Relaxed point defects in In2TiO5 (Pnma)

Each is one defect in a periodic cell, named by the atoms that it adds and removes. Nearby atoms may have rearranged, and its site needn't be the most stable one. Unless it was free, the lattice is the bulk crystal's, which may come from another functional.

O in place of one Ti atom (In32O81Ti15, charge -2), loosely relaxed in r2SCAN:
128
Lattice="7.2766 -7.0005 0 7.2766 7.0005 0 0 0 14.9553" pbc="T T T"
O 6.146 -2.598 0.059
O 6.139 0.875 0.072
O 13.441 0.882 0.059
O 6.149 4.361 0.071
O 4.12 -0.858 0.698
O 11.499 -0.868 0.677
O 4.137 2.625 0.673
O 11.492 2.634 0.656
Ti 4.418 -2.611 1.154
In 8.015 -2.588 1.222
Ti 11.688 -2.626 1.154
Ti 4.428 0.887 1.183
Ti 11.681 0.887 1.174
In 8.018 4.354 1.226
In 7.998 -6.117 1.256
In 8.005 0.883 1.265
O 9.979 -2.575 2.222
O 9.992 0.887 2.242
O 9.981 4.342 2.235
O 2.7 0.903 2.259
O 7.713 -4.311 2.571
O 7.718 -0.857 2.634
O 7.721 2.631 2.644
O 7.702 6.08 2.568
O 5.38 -2.565 2.691
O 5.409 0.891 2.703
O 12.702 0.901 2.67
O 5.37 4.323 2.701
In 9.638 -4.291 3.593
In 2.365 -0.928 3.575
In 9.633 -0.858 3.658
In 9.639 2.634 3.664
In 6.03 -4.293 3.841
In 13.264 -0.929 3.804
In 6.04 -0.845 3.942
In 6.046 2.631 3.949
O 1.496 0.868 4.515
O 9.053 -2.627 4.814
O 4.065 -0.845 4.839
O 11.39 -0.815 4.844
O 8.985 0.89 4.782
O 4.069 2.629 4.839
O 11.412 2.559 4.836
O 9.062 4.415 4.837
O 6.436 -6.142 5.042
O 6.336 -2.614 5.231
O 6.332 0.895 5.267
O 6.356 4.447 5.254
O 0.568 0.522 5.524
In 4.322 -2.625 6.182
In 11.599 -2.635 6.211
In 4.407 0.88 6.264
Ti 8.032 -2.74 6.409
Ti 8.105 0.876 6.394
In 11.781 0.87 6.368
Ti 8.027 4.477 6.431
O 7.799 -0.882 6.789
O 7.807 2.651 6.813
O 7.704 -4.404 6.9
O 8 6.071 7.252
O 9.765 -2.676 7.439
O 9.833 0.881 7.421
O 9.826 4.31 7.422
O 4.767 -4.278 7.49
O 11.974 -0.981 7.513
O 4.793 -0.939 7.538
O 2.729 0.903 7.453
O 4.81 2.657 7.526
O 13.528 0.833 8.139
O 6.771 0.875 8.136
O 6.638 4.352 8.133
O 6.808 -2.606 8.219
Ti 6.595 -4.425 8.519
Ti 6.443 -0.876 8.59
In 2.741 -0.842 8.596
Ti 6.483 2.62 8.623
Ti 6.558 6.129 8.62
In 10.197 -0.91 8.732
In 2.907 2.566 8.698
In 10.268 2.649 8.763
O 8.191 -4.461 9.708
O 8.241 -0.868 9.702
O 8.226 2.642 9.704
O 0.874 -0.84 9.822
O 5.492 -4.346 10.126
O 10.452 -2.68 10.104
O 3.166 -2.571 10.099
O 10.473 0.873 10.099
O 5.581 -0.853 10.202
O 12.775 -0.925 10.191
O 3.178 0.854 10.163
O 5.538 2.599 10.194
In 8.506 -2.633 11.014
In 8.524 0.874 11.026
In 1.28 0.873 11.121
In 8.53 4.373 11.07
In 4.913 -2.629 11.295
In 12.231 0.885 11.274
In 4.899 4.366 11.345
In 4.887 0.863 11.365
O 6.834 -6.119 12.348
O 9.148 -4.346 12.264
O 6.836 -2.63 12.324
O 1.872 -0.898 12.296
O 9.146 -0.878 12.262
O 6.836 0.879 12.337
O 9.153 2.615 12.264
O 6.834 4.368 12.352
O 4.565 -4.376 12.723
O 4.573 -0.895 12.742
O 11.842 -0.867 12.739
O 4.566 2.635 12.743
In 6.534 -4.37 13.706
In 6.564 -0.871 13.682
In 6.552 2.621 13.7
In 6.542 6.129 13.714
Ti 2.863 -0.881 13.804
Ti 10.152 -0.867 13.768
Ti 2.847 2.638 13.793
Ti 10.158 2.619 13.774
O 3.083 -2.637 14.318
O 10.366 -2.608 14.314
O 3.086 0.882 14.259
O 10.363 0.876 14.314
O 8.39 -4.361 14.881
O 1.119 -0.873 14.894
O 8.389 -0.854 14.89
O 8.389 2.614 14.896

O in place of one Ti atom (In32O81Ti15, charge -4), loosely relaxed in r2SCAN:
128
Lattice="7.2766 -7.0005 0 7.2766 7.0005 0 0 0 14.9553" pbc="T T T"
O 13.43 0.862 0.02
O 6.141 4.36 0.047
O 6.162 -2.641 0.065
O 6.151 0.86 0.081
O 11.482 2.609 0.644
O 4.158 -0.898 0.734
O 11.47 -0.881 0.654
O 4.169 2.633 0.717
Ti 4.463 -2.646 1.177
In 8.007 -2.634 1.249
Ti 11.735 -2.622 1.209
Ti 4.405 0.874 1.196
In 8.036 0.857 1.229
Ti 11.694 0.865 1.182
In 8.005 4.335 1.187
In 7.922 -6.155 1.333
O 9.973 -2.605 2.233
O 2.685 0.869 2.197
O 9.978 4.299 2.2
O 10 0.866 2.259
O 7.64 5.985 2.469
O 7.707 -4.335 2.62
O 7.713 -0.863 2.647
O 12.776 0.883 2.62
O 7.708 2.586 2.628
O 5.411 -2.623 2.714
O 5.375 0.881 2.728
O 5.4 4.373 2.722
In 2.4 -1.002 3.492
In 9.666 -4.319 3.578
In 9.617 -0.901 3.643
In 9.588 2.625 3.635
In 6.06 -4.396 3.993
In 6.045 -0.867 3.962
In 13.462 -0.757 4.043
In 6.069 2.658 3.959
O 1.128 0.337 4.372
O 8.979 -2.638 4.834
O 4.064 -0.887 4.811
O 11.337 -0.943 4.802
O 4.148 2.735 4.838
O 11.29 2.737 4.802
O 9.007 4.382 4.831
O 9.089 0.865 4.861
O 2.022 1.279 5.07
O 13.29 0.944 5.247
O 6.318 -2.631 5.29
O 6.312 0.884 5.278
O 6.366 4.449 5.286
In 4.17 0.907 6.122
In 11.431 0.891 6.117
In 4.299 -2.612 6.191
In 11.624 -2.589 6.205
Ti 8.039 -2.748 6.428
Ti 8.05 0.886 6.425
Ti 8.048 4.528 6.423
O 7.754 2.677 6.732
O 7.74 -0.91 6.758
O 7.606 -4.462 6.917
O 7.657 6.253 6.934
O 9.803 -2.637 7.443
O 4.774 -4.378 7.472
O 4.832 -0.929 7.512
O 12.067 -0.833 7.475
O 9.779 0.882 7.479
O 4.828 2.702 7.536
O 9.8 4.41 7.454
O 2.751 0.875 7.625
O 6.89 0.888 8.175
O 6.867 -2.606 8.325
O 6.863 4.37 8.276
Ti 6.531 -4.422 8.431
Ti 6.559 6.191 8.434
Ti 6.472 -0.865 8.584
Ti 6.478 2.633 8.597
In 10.351 -0.912 8.84
In 2.942 -0.839 8.77
In 2.926 2.602 8.759
In 10.358 2.675 8.85
O 6.525 -6.115 9.142
O 8.21 -4.338 9.726
O 8.274 -0.851 9.709
O 8.278 2.621 9.704
O 8.211 6.091 9.724
O 5.273 -4.186 10.063
O 10.434 -2.728 10.148
O 12.575 -1.065 10.065
O 10.486 0.873 10.13
O 3.16 -2.51 10.152
O 5.553 -0.81 10.174
O 3.182 0.886 10.247
O 5.571 2.568 10.186
In 8.484 -2.621 11.015
In 1.182 0.877 10.965
In 8.528 0.879 11.029
In 8.49 4.38 11.022
In 12.354 0.872 11.074
In 4.905 4.34 11.347
In 4.908 -2.589 11.351
In 4.897 0.872 11.415
O 6.815 -6.137 12.289
O 9.093 -4.388 12.296
O 6.837 -2.628 12.348
O 1.857 -0.865 12.267
O 9.138 -0.882 12.27
O 9.163 2.63 12.255
O 6.838 4.367 12.346
O 6.848 0.875 12.357
O 4.594 -4.393 12.731
O 11.851 -0.879 12.73
O 4.567 2.638 12.743
O 4.588 -0.897 12.751
In 6.559 -4.4 13.688
In 6.57 -0.884 13.715
Ti 10.191 -0.88 13.749
In 6.545 2.615 13.715
Ti 10.207 2.613 13.739
In 6.534 6.126 13.689
Ti 2.815 -0.876 13.786
Ti 2.811 2.615 13.795
O 3.081 -2.635 14.277
O 10.331 -2.634 14.275
O 3.167 0.868 14.259
O 10.3 0.868 14.319
O 8.385 -4.417 14.914
O 1.114 -0.863 14.854
O 8.384 -0.898 14.915
O 8.382 2.612 14.891

O in place of one Ti atom (In32O81Ti15, charge +1, atomic moments summing to 0.9 μB), loosely relaxed in r2SCAN:
128
Lattice="7.2766 -7.0005 0 7.2766 7.0005 0 0 0 14.9553" pbc="T T T"
O 6.143 -2.611 0.064
O 6.125 0.864 0.067
O 13.44 0.864 0.068
O 6.136 4.333 0.06
O 4.089 -0.883 0.74
O 11.457 -0.885 0.674
O 4.08 2.599 0.735
O 11.46 2.612 0.655
Ti 4.441 -2.641 1.13
Ti 11.712 -2.641 1.121
Ti 11.705 0.866 1.143
In 7.992 -2.621 1.244
Ti 4.456 0.857 1.164
In 7.998 0.858 1.247
In 8.003 4.334 1.225
In 8.006 -6.15 1.267
O 9.972 -2.595 2.211
O 9.987 0.853 2.216
O 9.982 4.288 2.198
O 2.681 0.848 2.362
O 7.738 -4.386 2.641
O 7.714 -0.891 2.629
O 7.718 2.593 2.619
O 7.733 6.073 2.606
O 5.385 -2.616 2.696
O 5.406 0.859 2.704
O 12.687 0.872 2.686
O 5.371 4.323 2.692
In 9.7 -4.323 3.522
In 2.438 -1.014 3.51
In 9.656 -0.895 3.578
In 9.67 2.562 3.572
In 13.267 -0.926 3.806
In 6.01 -4.346 3.855
In 6.028 -0.885 3.907
In 6.033 2.606 3.896
O 9.055 -2.688 4.796
O 4.076 -0.885 4.848
O 11.359 -0.868 4.84
O 9.029 0.825 4.778
O 4.067 2.592 4.844
O 11.371 2.588 4.848
O 9.057 4.316 4.754
O 1.539 0.665 4.861
O 13.564 0.838 5.154
O 6.363 4.43 5.236
O 6.362 -2.676 5.26
O 6.351 0.867 5.257
O 0.675 0.599 5.919
In 4.37 -2.616 6.24
In 11.634 -2.592 6.205
Ti 8.079 -2.692 6.339
Ti 8.096 0.827 6.331
In 4.429 0.898 6.257
In 11.632 0.879 6.277
Ti 8.087 4.349 6.29
O 0.665 -0.578 6.522
O 7.829 2.637 6.691
O 7.794 -0.913 6.8
O 7.952 -4.361 7.119
O 9.819 -2.558 7.414
O 9.77 0.887 7.426
O 9.745 4.487 7.391
O 4.701 -4.341 7.533
O 4.772 -0.86 7.54
O 12.023 -0.885 7.543
O 2.697 0.952 7.472
O 4.829 2.74 7.517
O 6.904 4.496 8.008
O 6.675 -2.633 8.104
O 6.758 0.925 8.137
O 6.514 -6.144 8.259
Ti 6.519 -0.855 8.624
Ti 6.5 2.707 8.572
Ti 6.513 -4.399 8.674
In 2.846 2.674 8.693
Ti 6.426 6.152 8.726
In 10.201 -0.871 8.754
In 2.924 -0.812 8.752
In 10.209 2.668 8.753
O 8.203 -0.872 9.692
O 0.905 -0.821 9.698
O 8.231 2.672 9.66
O 8.163 -4.363 9.783
O 3.179 -2.568 10.094
O 10.438 -2.642 10.118
O 3.184 0.914 10.14
O 10.462 0.882 10.102
O 5.574 2.685 10.138
O 5.468 -4.334 10.188
O 12.724 -0.925 10.227
O 5.532 -0.848 10.16
In 8.521 0.897 11.041
In 8.517 -2.619 11.094
In 1.252 0.891 11.094
In 8.512 4.394 11.054
In 4.9 0.897 11.349
In 4.884 -2.601 11.368
In 12.152 0.894 11.381
In 4.851 4.346 11.409
O 9.15 2.634 12.241
O 6.809 -6.125 12.333
O 9.134 -4.368 12.301
O 6.816 -2.617 12.347
O 1.86 -0.877 12.26
O 9.143 -0.861 12.253
O 6.83 0.883 12.317
O 6.82 4.376 12.336
O 4.562 -4.371 12.74
O 4.56 -0.866 12.736
O 11.833 -0.876 12.747
O 4.561 2.605 12.738
In 6.546 -4.382 13.708
In 6.553 -0.871 13.682
In 6.564 2.614 13.677
In 6.544 6.122 13.7
Ti 2.839 -0.884 13.791
Ti 10.121 -0.877 13.788
Ti 2.831 2.611 13.829
Ti 10.127 2.617 13.779
O 3.105 -2.635 14.285
O 10.393 -2.631 14.286
O 3.081 0.858 14.31
O 10.378 0.868 14.287
O 8.381 -4.379 14.917
O 1.103 -0.898 14.89
O 8.382 -0.876 14.885
O 8.385 2.598 14.876

O in place of one Ti atom (In32O81Ti15, charge +3, atomic moments summing to 0.9 μB), loosely relaxed in r2SCAN:
128
Lattice="7.2766 -7.0005 0 7.2766 7.0005 0 0 0 14.9553" pbc="T T T"
O 6.135 -2.605 0.078
O 6.114 0.868 0.065
O 13.43 0.878 0.082
O 6.137 4.354 0.062
O 11.432 -0.88 0.649
O 4.074 2.618 0.715
O 11.424 2.62 0.673
O 4.058 -0.868 0.751
Ti 4.424 -2.628 1.117
Ti 11.702 -2.628 1.117
Ti 4.434 0.877 1.146
Ti 11.691 0.867 1.115
In 7.997 -2.611 1.241
In 7.986 0.868 1.245
In 7.993 4.351 1.237
In 8.008 -6.131 1.273
O 9.97 -2.579 2.203
O 9.976 0.858 2.209
O 9.968 4.308 2.208
O 2.675 0.878 2.366
O 7.73 -4.371 2.641
O 7.708 -0.874 2.617
O 7.721 2.609 2.621
O 7.739 6.095 2.625
O 5.362 -2.613 2.698
O 5.394 0.882 2.69
O 12.664 0.854 2.678
O 5.368 4.339 2.687
In 9.691 -4.285 3.523
In 2.431 -0.985 3.506
In 9.674 2.582 3.546
In 9.665 -0.861 3.56
In 5.961 -4.383 3.788
In 5.992 -0.864 3.831
In 13.262 -0.909 3.796
In 6.026 2.61 3.857
O 9.023 -2.599 4.769
O 4.08 -0.873 4.844
O 11.366 -0.867 4.849
O 9.06 0.867 4.797
O 4.073 2.597 4.826
O 11.363 2.576 4.845
O 9.106 4.327 4.806
O 1.561 0.716 4.911
O 6.305 -2.728 5.246
O 6.386 0.848 5.236
O 13.576 0.853 5.177
O 6.385 4.446 5.224
O 0.695 0.649 5.95
In 11.648 -2.627 6.14
In 4.25 -2.648 6.192
Ti 7.901 -2.632 6.213
In 4.486 0.874 6.22
Ti 8.113 0.863 6.32
In 11.625 0.881 6.295
Ti 8.053 4.371 6.286
O 0.718 -0.535 6.563
O 7.795 2.649 6.741
O 7.903 -0.922 6.777
O 8.858 -4.148 7.026
O 9.693 -3.008 7.368
O 9.693 4.485 7.435
O 4.8 -0.953 7.522
O 9.757 0.911 7.465
O 4.861 2.732 7.456
O 4.664 -4.31 7.552
O 11.861 -0.976 7.551
O 2.87 0.874 7.566
O 6.796 -2.739 8.01
O 6.851 4.527 8.012
O 6.5 -6.086 8.102
O 6.724 0.875 8.136
Ti 6.524 2.688 8.548
Ti 6.515 -0.921 8.59
Ti 6.452 6.2 8.712
Ti 6.474 -4.401 8.771
In 2.942 -0.898 8.799
In 10.17 2.679 8.763
In 10.233 -0.776 8.88
In 3.19 2.541 8.954
O 8.178 -4.427 9.739
O 8.223 -0.898 9.662
O 0.865 -0.804 9.696
O 8.153 2.678 9.685
O 5.405 2.643 10.045
O 3.156 -2.596 10.131
O 10.443 -2.621 10.088
O 5.562 -0.92 10.135
O 5.443 -4.344 10.227
O 12.679 -0.857 10.17
O 3.192 0.795 10.22
O 10.435 0.948 10.159
In 8.496 -2.638 11.068
In 1.223 0.879 11.123
In 8.501 0.893 11.074
In 8.497 4.394 11.088
In 4.851 -2.604 11.429
In 4.915 0.852 11.4
In 4.851 4.371 11.411
In 12.111 0.898 11.46
O 9.141 -0.875 12.228
O 9.144 -4.363 12.261
O 6.814 -2.625 12.349
O 1.834 -0.884 12.274
O 6.824 0.88 12.329
O 9.125 2.642 12.252
O 6.792 4.379 12.322
O 6.79 -6.121 12.358
O 4.556 -0.871 12.742
O 11.828 -0.879 12.735
O 4.563 2.613 12.717
O 4.548 -4.353 12.762
In 6.538 -4.372 13.725
In 6.547 -0.879 13.699
In 6.539 2.626 13.696
In 6.529 6.13 13.721
Ti 2.81 -0.873 13.813
Ti 10.094 -0.875 13.784
Ti 2.824 2.623 13.807
Ti 10.093 2.63 13.797
O 3.109 -2.623 14.29
O 10.393 -2.626 14.259
O 3.099 0.871 14.289
O 10.391 0.875 14.26
O 8.384 -4.371 14.903
O 1.098 -0.88 14.901
O 8.38 -0.866 14.874
O 8.372 2.608 14.881

O in place of one Ti atom (In32O81Ti15, charge -1, atomic moments summing to 0.9 μB), loosely relaxed in r2SCAN:
128
Lattice="7.2766 -7.0005 0 7.2766 7.0005 0 0 0 14.9553" pbc="T T T"
O 6.143 -2.59 0.054
O 6.129 0.873 0.075
O 13.454 0.877 0.069
O 6.147 4.34 0.059
O 4.086 -0.859 0.705
O 11.507 -0.869 0.674
O 4.091 2.609 0.711
O 11.5 2.623 0.663
Ti 4.421 -2.616 1.126
Ti 11.704 -2.632 1.125
In 8.011 -2.585 1.224
Ti 4.451 0.875 1.172
Ti 11.702 0.879 1.18
In 8.019 4.337 1.224
In 8.018 -6.124 1.253
In 8.017 0.874 1.257
O 9.986 -2.557 2.214
O 10.005 0.878 2.241
O 9.986 4.311 2.219
O 2.684 0.877 2.324
O 7.728 -4.325 2.591
O 7.725 -0.857 2.63
O 7.724 2.611 2.632
O 7.728 6.08 2.592
O 5.376 -2.555 2.675
O 5.405 0.874 2.705
O 12.714 0.88 2.701
O 5.376 4.307 2.681
In 9.681 -4.273 3.541
In 2.399 -0.971 3.551
In 9.648 -0.853 3.645
In 9.643 2.609 3.653
In 6.004 -4.282 3.809
In 13.277 -0.962 3.803
In 6.046 -0.852 3.936
In 6.047 2.607 3.934
O 1.479 0.882 4.672
O 9.055 -2.637 4.802
O 4.061 -0.85 4.841
O 11.413 -0.801 4.845
O 9.002 0.876 4.795
O 11.415 2.549 4.844
O 4.066 2.611 4.836
O 9.054 4.391 4.806
O 6.505 -6.135 5.097
O 6.336 -2.629 5.224
O 6.343 4.404 5.233
O 6.337 0.88 5.269
O 7.869 -6.138 5.672
In 4.336 -2.623 6.204
In 11.615 -2.637 6.212
In 4.417 0.877 6.274
Ti 8.047 -2.709 6.383
Ti 8.101 0.874 6.397
In 11.724 0.872 6.366
Ti 8.03 4.459 6.389
O 7.788 -0.891 6.795
O 7.801 2.638 6.809
O 7.731 -4.376 6.937
O 7.863 6.113 7.033
O 9.774 -2.656 7.427
O 9.813 0.872 7.439
O 9.793 4.361 7.424
O 4.725 -4.292 7.509
O 11.981 -0.969 7.511
O 4.8 -0.94 7.534
O 2.715 0.891 7.451
O 4.81 2.676 7.529
O 6.766 0.871 8.145
O 13.567 0.858 8.135
O 6.774 -2.616 8.206
O 6.717 4.359 8.156
Ti 6.553 -4.413 8.578
Ti 6.451 -0.88 8.613
In 2.805 -0.837 8.627
Ti 6.473 2.622 8.624
Ti 6.552 6.144 8.597
In 10.201 -0.91 8.746
In 2.882 2.579 8.686
In 10.219 2.655 8.755
O 8.184 -4.447 9.716
O 8.227 -0.875 9.706
O 0.896 -0.83 9.745
O 8.219 2.632 9.708
O 10.445 -2.675 10.106
O 3.163 -2.583 10.104
O 10.471 0.875 10.103
O 5.5 -4.343 10.156
O 5.551 -0.857 10.203
O 12.778 -0.92 10.167
O 3.173 0.868 10.161
O 5.536 2.603 10.196
In 8.506 -2.634 11.031
In 8.524 0.87 11.032
In 1.269 0.873 11.101
In 8.517 4.376 11.053
In 4.901 -2.625 11.318
In 12.222 0.874 11.284
In 4.901 4.368 11.335
In 4.881 0.87 11.365
O 6.832 -6.125 12.344
O 9.139 -4.349 12.273
O 6.83 -2.628 12.331
O 1.859 -0.9 12.282
O 9.153 -0.878 12.259
O 6.833 0.873 12.336
O 9.149 2.613 12.262
O 6.832 4.37 12.341
O 4.57 -4.382 12.727
O 4.564 -0.886 12.749
O 11.85 -0.87 12.729
O 4.565 2.631 12.75
In 6.541 -4.374 13.704
In 6.566 -0.872 13.675
In 6.566 2.615 13.68
In 6.545 6.125 13.707
Ti 2.853 -0.885 13.795
Ti 10.158 -0.868 13.764
Ti 2.846 2.632 13.794
Ti 10.159 2.61 13.767
O 3.092 -2.643 14.307
O 10.383 -2.611 14.307
O 3.061 0.876 14.272
O 10.378 0.871 14.316
O 8.386 -4.355 14.893
O 1.109 -0.892 14.896
O 8.391 -0.856 14.881
O 8.392 2.6 14.886

O in place of one Ti atom (In32O81Ti15, charge -3, atomic moments summing to 0.9 μB), loosely relaxed in r2SCAN:
128
Lattice="7.2766 -7.0005 0 7.2766 7.0005 0 0 0 14.9553" pbc="T T T"
O 13.427 0.874 0.01
O 6.142 -2.621 0.063
O 6.125 0.872 0.085
O 6.133 4.359 0.055
O 11.469 -0.872 0.633
O 11.465 2.619 0.632
O 4.117 -0.889 0.774
O 4.116 2.634 0.765
Ti 4.454 -2.643 1.174
In 7.989 -2.618 1.24
Ti 11.724 -2.611 1.177
Ti 4.418 0.875 1.199
In 8.025 0.87 1.221
Ti 11.673 0.875 1.161
In 7.996 4.354 1.206
In 7.934 -6.133 1.306
O 9.964 -2.556 2.216
O 9.985 0.871 2.249
O 9.967 4.298 2.209
O 2.667 0.872 2.301
O 7.729 -4.341 2.637
O 7.69 -0.856 2.637
O 12.753 0.881 2.598
O 7.702 2.602 2.629
O 7.687 6.042 2.553
O 5.4 -2.639 2.714
O 5.377 0.88 2.732
O 5.39 4.383 2.713
In 9.704 -4.253 3.537
In 2.399 -1.009 3.515
In 9.58 -0.882 3.641
In 9.589 2.626 3.635
In 6.053 -4.41 3.977
In 6.028 -0.88 3.955
In 13.323 -0.833 3.954
In 6.065 2.643 3.956
O 1.161 0.462 4.552
O 8.978 -2.654 4.819
O 11.294 -0.96 4.81
O 4.051 -0.865 4.833
O 9.08 0.874 4.848
O 4.131 2.685 4.831
O 11.297 2.71 4.81
O 9.007 4.401 4.827
O 2.059 1.293 5.138
O 13.322 0.874 5.176
O 6.313 -2.64 5.281
O 6.334 0.871 5.271
O 6.349 4.429 5.274
In 11.477 0.875 6.122
In 4.306 -2.621 6.194
In 11.619 -2.614 6.209
In 4.342 0.887 6.226
Ti 8.037 -2.756 6.42
Ti 8.087 0.877 6.434
Ti 8.039 4.517 6.422
O 7.765 2.667 6.732
O 7.76 -0.916 6.75
O 7.614 -4.48 6.894
O 7.662 6.244 6.923
O 9.805 -2.65 7.433
O 9.803 4.398 7.444
O 4.79 -4.399 7.458
O 4.848 -0.951 7.532
O 12.077 -0.844 7.462
O 9.798 0.873 7.472
O 4.846 2.701 7.542
O 2.774 0.872 7.583
O 6.859 0.878 8.151
O 6.88 -2.615 8.297
O 6.87 4.362 8.267
Ti 6.542 -4.429 8.427
Ti 6.562 6.181 8.434
Ti 6.511 -0.878 8.616
Ti 6.516 2.625 8.626
In 2.931 -0.845 8.749
In 2.927 2.593 8.747
In 10.366 -0.92 8.839
In 10.37 2.671 8.847
O 6.537 -6.122 9.125
O 8.216 -4.342 9.718
O 8.28 -0.853 9.704
O 8.28 2.609 9.702
O 8.214 6.086 9.72
O 5.281 -4.186 10.049
O 10.436 -2.735 10.141
O 3.159 -2.513 10.146
O 12.573 -1.067 10.052
O 10.488 0.872 10.125
O 5.57 -0.817 10.186
O 3.184 0.876 10.222
O 5.576 2.568 10.193
In 8.49 -2.632 11.015
In 1.184 0.874 10.96
In 8.538 0.875 11.041
In 8.494 4.384 11.025
In 12.352 0.873 11.071
In 4.904 -2.59 11.346
In 4.902 4.341 11.346
In 4.892 0.872 11.408
O 6.811 -6.13 12.278
O 9.1 -4.395 12.294
O 6.834 -2.627 12.342
O 1.842 -0.856 12.279
O 9.138 -0.89 12.263
O 9.149 2.638 12.256
O 6.834 4.374 12.343
O 6.847 0.876 12.357
O 4.582 -4.378 12.723
O 11.849 -0.877 12.722
O 4.575 -0.884 12.756
O 4.565 2.632 12.752
In 6.549 -4.391 13.678
In 6.568 -0.876 13.701
Ti 10.19 -0.876 13.743
In 6.559 2.621 13.699
Ti 10.199 2.626 13.738
In 6.532 6.135 13.682
Ti 2.813 -0.868 13.789
Ti 2.814 2.618 13.794
O 3.072 -2.621 14.282
O 10.344 -2.631 14.281
O 3.141 0.873 14.297
O 10.295 0.875 14.306
O 8.373 -4.394 14.914
O 1.098 -0.859 14.881
O 8.374 -0.885 14.904
O 8.373 2.625 14.894

O in place of one In atom (In31O81Ti16, charge +1), loosely relaxed in r2SCAN:
128
Lattice="7.2766 -7.0005 0 7.2766 7.0005 0 0 0 14.9553" pbc="T T T"
O 6.152 -2.528 0.031
O 0.986 -0.655 0.03
O 6.259 4.407 0.011
O 13.794 0.701 0.186
O 4.152 -0.89 0.622
O 11.644 -0.799 0.631
O 4.246 2.639 0.637
O 11.71 2.587 0.551
O 0.467 0.435 0.708
Ti 4.409 -2.637 1.164
Ti 11.695 -2.598 1.154
Ti 4.383 0.874 1.178
In 7.98 -2.621 1.28
In 7.809 0.841 1.349
Ti 11.481 0.899 1.281
In 7.963 4.253 1.346
O 10.048 -2.565 2.197
O 9.905 0.89 2.241
O 9.994 4.285 2.21
O 2.962 0.864 2.378
O 5.632 0.858 2.573
O 7.734 -4.137 2.729
O 5.353 -2.593 2.691
O 7.745 -0.91 2.674
O 12.608 0.885 2.706
O 7.74 2.603 2.71
O 5.44 4.343 2.656
O 7.737 5.917 2.683
In 9.629 -4.414 3.543
In 2.378 -0.856 3.553
In 9.646 -0.914 3.644
In 9.65 2.643 3.677
In 6.04 -4.374 3.879
In 6.019 -0.877 3.907
In 13.304 -0.876 3.87
In 5.999 2.611 3.906
O 9.077 -2.646 4.815
O 4.08 -0.872 4.843
O 11.372 -0.878 4.847
O 1.73 0.861 4.778
O 9.038 0.859 4.787
O 4.069 2.612 4.824
O 9.054 4.402 4.798
O 11.38 2.621 4.867
O 13.614 0.861 5.243
O 6.344 -2.617 5.262
O 6.331 0.87 5.256
O 6.335 4.375 5.256
In 4.358 -2.618 6.227
In 11.612 -2.636 6.204
In 4.33 0.872 6.204
In 11.656 0.869 6.24
Ti 8.041 -6.127 6.307
Ti 8.055 -2.636 6.317
Ti 8.048 0.871 6.321
Ti 8.042 4.391 6.315
O 7.779 -4.381 6.826
O 7.804 -0.883 6.807
O 7.808 2.63 6.791
O 7.821 6.133 6.838
O 9.783 -2.638 7.418
O 2.507 0.883 7.414
O 9.791 0.873 7.401
O 9.788 4.379 7.417
O 4.748 -0.866 7.543
O 12.025 -0.893 7.549
O 4.753 2.621 7.515
O 4.749 -4.368 7.551
O 6.706 -6.135 8.143
O 6.768 0.878 8.147
O 6.738 -2.626 8.177
O 6.761 4.383 8.156
Ti 6.484 -4.385 8.629
Ti 6.465 -0.87 8.618
Ti 6.469 2.631 8.598
Ti 6.462 6.126 8.649
In 2.876 -0.865 8.712
In 10.164 -0.874 8.702
In 2.895 2.614 8.718
In 10.159 2.626 8.702
O 8.189 -4.399 9.715
O 8.199 -0.875 9.697
O 8.191 2.632 9.701
O 0.916 -0.854 9.755
O 3.171 -2.612 10.099
O 10.441 -2.623 10.076
O 3.163 0.86 10.12
O 10.449 0.882 10.093
O 5.479 2.632 10.127
O 5.511 -4.401 10.186
O 5.504 -0.859 10.169
O 12.788 -0.866 10.199
In 8.522 -2.621 11.031
In 8.513 0.876 11.023
In 1.24 0.876 11.114
In 8.528 4.373 11.051
In 4.901 -2.637 11.291
In 4.892 0.913 11.318
In 4.835 4.347 11.337
In 12.13 0.896 11.374
O 9.167 -4.358 12.243
O 6.818 -2.583 12.281
O 9.113 -0.868 12.283
O 6.815 0.869 12.277
O 9.143 2.62 12.272
O 6.794 4.305 12.257
O 6.783 -6.091 12.435
O 1.758 -0.89 12.418
O 4.547 -4.304 12.744
O 4.558 -0.904 12.691
O 11.817 -0.853 12.693
O 4.555 2.614 12.708
In 6.521 6.005 13.515
In 6.53 -4.242 13.695
In 6.651 -0.856 13.661
In 6.522 2.584 13.707
Ti 3.05 -0.86 13.76
Ti 10.096 -0.851 13.811
Ti 10.08 2.642 13.812
Ti 2.808 2.661 13.83
O 10.491 -2.582 14.28
O 3.065 0.889 14.295
O 10.381 0.9 14.312
O 2.854 -2.594 14.4
O 8.38 -4.186 14.765
O 8.442 -0.868 14.939
O 6.131 0.825 14.925
O 8.356 2.543 14.945
